Relaxed structures from a DFT study of these cases:
- a 2-atom Ag cluster on hydroxylated α-Al2O3(0001), with 15.3 bridging OH per nm²
- a single Ag adatom on hydroxylated α-Al2O3(0001), with 15.3 bridging OH per nm²
- a 3-atom Ag cluster on hydroxylated α-Al2O3(0001), with 15.3 bridging OH per nm²
- a 4-atom Ag cluster on hydroxylated α-Al2O3(0001), with 15.3 bridging OH per nm²
- a 5-atom Ag cluster on hydroxylated α-Al2O3(0001), with 15.3 bridging OH per nm²
- a 6-atom Ag cluster on hydroxylated α-Al2O3(0001), with 15.3 bridging OH per nm²

They can include metastable forms and reference structures, such as a clean host or a free molecule. Learned potentials proposed many of the starting structures, and made any amorphous part.

A slab (Ag6Al49H21O84), relaxed in rev-vdW-DF2 with the first 35 atoms held:
160
Lattice="12.5758 0 0 -6.2879 10.891 0 0 0 26" pbc="T T F"
Al 0.001 0 2
Al 8.085 1.556 2
Al 3.594 3.112 2
Al -0.897 4.668 2
Al 7.187 6.224 2
Al 2.696 7.78 2
Al -1.796 9.336 2
O 11.002 0.59 2.137
O 1.299 1.069 2.137
O 3.871 1.453 2.137
O 6.511 2.146 2.137
O 9.383 2.625 2.137
O -0.621 3.009 2.137
O 2.019 3.702 2.137
O 4.892 4.181 2.137
O 7.464 4.565 2.137
O -2.472 5.258 2.137
O 0.401 5.737 2.137
O 2.972 6.121 2.137
O 5.612 6.814 2.137
O -4.091 7.293 2.137
O -1.519 7.677 2.137
O 1.121 8.369 2.137
O 3.994 8.848 2.137
O 6.565 9.233 2.137
O -3.37 9.925 2.137
O -0.498 10.404 2.137
O 2.074 10.788 2.137
Al 5.39 1.038 3.002
Al 0.899 2.594 3.002
Al 8.984 4.149 3.002
Al 4.492 5.705 3.002
Al 0.001 7.261 3.002
Al -4.49 8.817 3.002
Al 3.594 10.373 3.002
Al 2.696 0.518 3.3
Al 10.779 2.075 3.3
Al 6.29 3.631 3.3
Al 1.797 5.188 3.301
Al -2.695 6.743 3.3
Al 5.39 8.298 3.302
Al 0.899 9.854 3.301
O 4.275 0.067 4.299
O 6.79 0.557 4.297
O 9.6 0.933 4.299
O -0.219 1.622 4.298
O 2.297 2.115 4.298
O 5.109 2.491 4.298
O 7.866 3.178 4.299
O 10.382 3.668 4.294
O 0.618 4.045 4.3
O 3.375 4.734 4.302
O 5.889 5.224 4.3
O 8.699 5.602 4.296
O -1.116 6.291 4.296
O 1.401 6.78 4.3
O 4.208 7.156 4.303
O 6.967 7.845 4.3
O -3.092 8.335 4.296
O -0.281 8.713 4.298
O 2.478 9.401 4.302
O 4.991 9.893 4.299
O -4.773 10.269 4.296
Al 0.002 0 5.173
Al 8.087 1.554 5.18
Al 3.596 3.11 5.173
Al -0.9 4.668 5.174
Al 7.188 6.222 5.181
Al 2.695 7.78 5.183
Al -1.796 9.333 5.18
Al 5.391 1.035 5.64
Al 0.896 2.596 5.641
Al 8.979 4.15 5.639
Al 4.49 5.706 5.642
Al -0.004 7.264 5.64
Al -4.494 8.815 5.64
Al 3.592 10.372 5.645
O 8.361 0.118 6.508
O 11.185 0.482 6.516
O 1.113 0.962 6.499
O 3.866 1.674 6.494
O 6.695 2.034 6.505
O 9.195 2.517 6.499
O -0.629 3.225 6.499
O 2.208 3.599 6.516
O 4.707 4.075 6.515
O 7.46 4.787 6.504
O -2.29 5.152 6.494
O 0.212 5.63 6.496
O 2.971 6.335 6.519
O 5.793 6.701 6.512
O 8.298 7.186 6.504
O -1.522 7.899 6.502
O 1.307 8.258 6.508
O 3.811 8.74 6.511
O 6.557 9.451 6.495
O -3.185 9.813 6.499
O -0.679 10.298 6.505
Al 2.698 0.51 7.438
Al 10.769 2.078 7.44
Al 6.299 3.628 7.438
Al 1.781 5.19 7.434
Al -2.694 6.742 7.437
Al 5.393 8.294 7.445
Al 0.901 9.851 7.444
Al 12.565 0.004 7.76
Al 8.064 1.572 7.778
Al 3.587 3.113 7.761
Al -0.931 4.688 7.766
Al 7.165 6.245 7.781
Al 2.676 7.801 7.784
Al -1.819 9.355 7.777
O 9.61 1.099 8.645
O 2.426 2.009 8.64
O 5.125 2.631 8.616
O 10.504 3.562 8.634
O 0.62 4.199 8.603
O 8.707 5.753 8.626
O 4.217 7.308 8.641
O -0.276 8.866 8.631
O -4.759 10.423 8.609
O 6.932 0.444 8.677
H 4.833 0.615 8.712
O -0.38 1.556 8.684
H 0.379 2.19 8.652
O 7.67 3.104 8.688
H 8.436 3.724 8.703
O 3.216 4.657 8.725
O 6.025 5.111 8.673
H 3.979 5.29 8.715
O -1.32 6.212 8.683
O 1.525 6.666 8.65
H -0.561 6.838 8.709
O 6.769 7.772 8.69
O -2.96 8.226 8.663
H 7.532 8.394 8.716
O 2.277 9.323 8.697
O 5.137 9.789 8.677
H 3.038 9.947 8.735
O -2.215 10.883 8.681
H 7.333 0.162 9.515
H 2.714 1.713 9.523
H 5.317 2.809 9.547
H 6.421 4.818 9.51
H 8.886 5.999 9.545
H -2.585 7.954 9.515
H -0.122 9.139 9.546
H 5.531 9.524 9.527
H 9.728 1.412 9.559
H -1.829 3.377 9.563
H 0.692 4.389 9.558
H 1.797 6.435 9.552
H 4.378 7.595 9.551
H -4.619 10.608 9.556
Ag 2.68 4.064 10.936
Ag -0.487 1.289 11.073
Ag 2.049 1.731 12.136
Ag 10.245 2.978 12.099
Ag 0.245 3.788 12.082
Ag -5.302 10.153 12.095

A slab (Ag6Al49H21O84), relaxed in PBEsol with the first 35 atoms held:
160
Lattice="12.5758 0 0 -6.2879 10.891 0 0 0 26" pbc="T T F"
Al 0.001 0 2
Al 8.085 1.556 2
Al 3.594 3.112 2
Al -0.897 4.668 2
Al 7.187 6.224 2
Al 2.696 7.78 2
Al -1.796 9.336 2
O 11.002 0.59 2.137
O 1.299 1.069 2.137
O 3.871 1.453 2.137
O 6.511 2.146 2.137
O 9.383 2.625 2.137
O -0.621 3.009 2.137
O 2.019 3.702 2.137
O 4.892 4.181 2.137
O 7.464 4.565 2.137
O -2.472 5.258 2.137
O 0.401 5.737 2.137
O 2.972 6.121 2.137
O 5.612 6.814 2.137
O -4.091 7.293 2.137
O -1.519 7.677 2.137
O 1.121 8.369 2.137
O 3.994 8.848 2.137
O 6.565 9.233 2.137
O -3.37 9.925 2.137
O -0.498 10.404 2.137
O 2.074 10.788 2.137
Al 5.39 1.038 3.002
Al 0.899 2.594 3.002
Al 8.984 4.149 3.002
Al 4.492 5.705 3.002
Al 0.001 7.261 3.002
Al -4.49 8.817 3.002
Al 3.594 10.373 3.002
Al 2.696 0.519 3.293
Al 10.78 2.075 3.293
Al 6.288 3.631 3.292
Al 1.797 5.187 3.293
Al -2.693 6.743 3.294
Al 5.391 8.298 3.292
Al 0.898 9.854 3.293
O 4.275 0.067 4.29
O 6.788 0.558 4.288
O 9.601 0.932 4.29
O -0.216 1.623 4.29
O 2.296 2.112 4.287
O 5.109 2.489 4.288
O 7.868 3.179 4.288
O 10.382 3.667 4.289
O 0.616 4.043 4.291
O 3.376 4.735 4.289
O 5.89 5.224 4.287
O 8.702 5.599 4.288
O -1.114 6.29 4.291
O 1.398 6.78 4.289
O 4.21 7.156 4.287
O 6.97 7.846 4.289
O -3.092 8.335 4.288
O -0.279 8.711 4.29
O 2.478 9.403 4.29
O 4.991 9.893 4.289
O -4.771 10.267 4.287
Al 8.086 1.555 5.158
Al 3.593 3.11 5.163
Al -0.897 4.667 5.17
Al 7.188 6.223 5.165
Al 2.697 7.78 5.159
Al -1.793 9.333 5.166
Al -6.284 10.889 5.159
Al 5.389 1.038 5.625
Al 0.895 2.592 5.624
Al 8.982 4.15 5.622
Al 4.491 5.707 5.621
Al -0.001 7.258 5.628
Al -4.49 8.813 5.625
Al 3.596 10.373 5.626
O 8.356 0.114 6.48
O 11.194 0.486 6.49
O 1.119 0.959 6.485
O 3.871 1.679 6.482
O 6.697 2.041 6.488
O 9.194 2.514 6.48
O -0.623 3.226 6.492
O 2.202 3.586 6.486
O 4.701 4.075 6.479
O 7.461 4.785 6.483
O -2.284 5.145 6.483
O 0.216 5.627 6.489
O 2.969 6.34 6.478
O 5.798 6.702 6.483
O 8.303 7.182 6.483
O -1.516 7.9 6.487
O 1.305 8.257 6.495
O 3.81 8.737 6.481
O 6.561 9.453 6.478
O -3.182 9.81 6.484
O -0.683 10.298 6.483
Al 2.708 0.514 7.413
Al 10.774 2.076 7.419
Al 6.274 3.638 7.4
Al 1.797 5.179 7.415
Al -2.688 6.738 7.416
Al 5.396 8.292 7.426
Al 0.888 9.854 7.417
Al 12.574 0 7.734
Al 8.072 1.56 7.736
Al 2.683 7.776 7.733
Al 3.569 3.13 7.75
Al -0.919 4.684 7.762
Al 7.168 6.249 7.75
Al -1.818 9.35 7.754
O 6.928 0.455 8.626
O 9.616 1.089 8.587
O 2.44 1.994 8.641
H 0.407 2.2 8.62
O 5.121 2.653 8.602
O 7.7 3.133 8.64
O 10.503 3.553 8.612
H 8.464 3.769 8.595
O 0.629 4.189 8.597
O 6.021 5.114 8.624
O 8.709 5.743 8.594
O 4.219 7.312 8.603
O -2.947 8.214 8.644
O -0.269 8.883 8.621
O 2.314 9.33 8.633
O 5.118 9.797 8.613
H 3.076 9.967 8.606
O -4.753 10.407 8.586
H 4.846 0.611 8.672
O -0.353 1.56 8.656
O 3.176 4.662 8.654
H 3.945 5.282 8.665
O -1.318 6.21 8.663
O 1.549 6.666 8.652
H -0.553 6.833 8.697
O 6.765 7.771 8.653
H 7.52 8.405 8.685
O -2.212 10.884 8.654
H 7.218 0.259 9.545
H 9.726 1.269 9.545
H 2.85 1.684 9.466
H 5.24 2.938 9.522
H -1.887 3.321 9.542
H 0.783 4.441 9.518
H 6.373 4.862 9.494
H 8.877 6.002 9.512
H 1.986 6.336 9.456
H 4.384 7.582 9.52
H -2.529 7.911 9.468
H -0.153 9.221 9.526
H 5.367 9.586 9.531
H -4.579 10.618 9.514
Ag 11.821 1.269 10.894
Ag 7.651 2.696 10.906
Ag 2.166 9.234 10.97
Ag 7.74 0.482 12.328
Ag 9.838 2.271 12.316
Ag 4.075 10.473 12.309

A slab (Ag6Al49H21O84), relaxed in rev-vdW-DF2 with the first 35 atoms held:
160
Lattice="12.5758 0 0 -6.2879 10.891 0 0 0 26" pbc="T T F"
Al 0.001 0 2
Al 8.085 1.556 2
Al 3.594 3.112 2
Al -0.897 4.668 2
Al 7.187 6.224 2
Al 2.696 7.78 2
Al -1.796 9.336 2
O 11.002 0.59 2.137
O 1.299 1.069 2.137
O 3.871 1.453 2.137
O 6.511 2.146 2.137
O 9.383 2.625 2.137
O -0.621 3.009 2.137
O 2.019 3.702 2.137
O 4.892 4.181 2.137
O 7.464 4.565 2.137
O -2.472 5.258 2.137
O 0.401 5.737 2.137
O 2.972 6.121 2.137
O 5.612 6.814 2.137
O -4.091 7.293 2.137
O -1.519 7.677 2.137
O 1.121 8.369 2.137
O 3.994 8.848 2.137
O 6.565 9.233 2.137
O -3.37 9.925 2.137
O -0.498 10.404 2.137
O 2.074 10.788 2.137
Al 5.39 1.038 3.002
Al 0.899 2.594 3.002
Al 8.984 4.149 3.002
Al 4.492 5.705 3.002
Al 0.001 7.261 3.002
Al -4.49 8.817 3.002
Al 3.594 10.373 3.002
Al 2.696 0.519 3.301
Al 10.78 2.075 3.301
Al 6.288 3.631 3.3
Al 1.797 5.187 3.302
Al -2.694 6.743 3.302
Al 5.391 8.298 3.301
Al 0.898 9.854 3.301
O 4.274 0.067 4.3
O 6.789 0.558 4.298
O 9.6 0.934 4.299
O -0.217 1.622 4.3
O 2.297 2.113 4.297
O 5.108 2.49 4.298
O 7.866 3.178 4.299
O 10.382 3.668 4.299
O 0.615 4.045 4.301
O 3.374 4.734 4.299
O 5.891 5.225 4.297
O 8.7 5.601 4.299
O -1.115 6.289 4.301
O 1.399 6.78 4.299
O 4.209 7.157 4.296
O 6.969 7.846 4.299
O -3.091 8.336 4.298
O -0.281 8.713 4.299
O 2.476 9.402 4.3
O 4.992 9.893 4.298
O -4.772 10.269 4.297
Al 8.086 1.555 5.174
Al 3.593 3.111 5.178
Al -0.898 4.667 5.184
Al 7.187 6.223 5.18
Al 2.696 7.78 5.175
Al -1.794 9.334 5.18
Al -6.285 10.889 5.174
Al 5.388 1.039 5.642
Al 0.895 2.592 5.64
Al 8.981 4.152 5.639
Al 4.489 5.708 5.638
Al -0.003 7.259 5.644
Al -4.492 8.815 5.642
Al 3.594 10.373 5.643
O 8.356 0.115 6.5
O 11.191 0.488 6.508
O 1.12 0.96 6.505
O 3.869 1.677 6.503
O 6.694 2.042 6.509
O 9.195 2.516 6.502
O -0.624 3.226 6.511
O 2.2 3.589 6.507
O 4.703 4.076 6.5
O 7.459 4.785 6.505
O -2.287 5.147 6.505
O 0.217 5.628 6.509
O 2.968 6.34 6.501
O 5.796 6.705 6.503
O 8.303 7.184 6.505
O -1.519 7.898 6.508
O 1.301 8.257 6.514
O 3.81 8.739 6.5
O 6.56 9.453 6.499
O -3.185 9.813 6.503
O -0.682 10.298 6.503
Al 2.706 0.514 7.441
Al 10.774 2.076 7.444
Al 6.276 3.637 7.429
Al 1.797 5.182 7.44
Al -2.69 6.739 7.444
Al 5.393 8.295 7.45
Al 0.89 9.853 7.443
Al 12.57 0.003 7.761
Al 8.071 1.562 7.763
Al 3.568 3.13 7.775
Al -0.919 4.687 7.787
Al 7.166 6.25 7.777
Al 2.681 7.784 7.762
Al -1.82 9.351 7.778
O 9.615 1.092 8.62
H 0.401 2.195 8.649
O 5.117 2.653 8.633
O 10.504 3.557 8.645
H 8.457 3.761 8.642
O 0.627 4.195 8.629
O 6.013 5.121 8.649
O 8.706 5.747 8.627
O 4.217 7.315 8.631
O -0.275 8.88 8.648
O 5.116 9.8 8.642
O -4.757 10.412 8.616
O 6.927 0.456 8.657
H 4.84 0.609 8.719
O -0.358 1.56 8.682
O 2.434 2.001 8.668
O 7.696 3.127 8.674
O 3.177 4.66 8.684
H 3.941 5.28 8.707
O -1.319 6.21 8.694
O 1.545 6.672 8.683
H -0.56 6.834 8.744
O 6.764 7.77 8.685
O -2.956 8.222 8.669
H 7.518 8.399 8.726
O 2.3 9.328 8.666
H 3.057 9.963 8.677
O -2.212 10.881 8.685
H 2.803 1.718 9.52
H 6.326 4.898 9.541
H 1.958 6.353 9.503
H -2.58 7.949 9.522
H -4.575 10.589 9.549
H 7.216 0.249 9.568
H 9.729 1.27 9.574
H 5.226 2.922 9.559
H -1.865 3.337 9.571
H 0.78 4.43 9.555
H 8.874 5.984 9.55
H 4.384 7.564 9.553
H -0.169 9.209 9.557
H 5.355 9.591 9.562
Ag -0.651 1.241 11.007
Ag 7.611 2.725 11.022
Ag 2.089 8.995 11.116
Ag 7.709 0.396 12.33
Ag 4.084 10.358 12.283
Ag 9.847 2.199 12.392
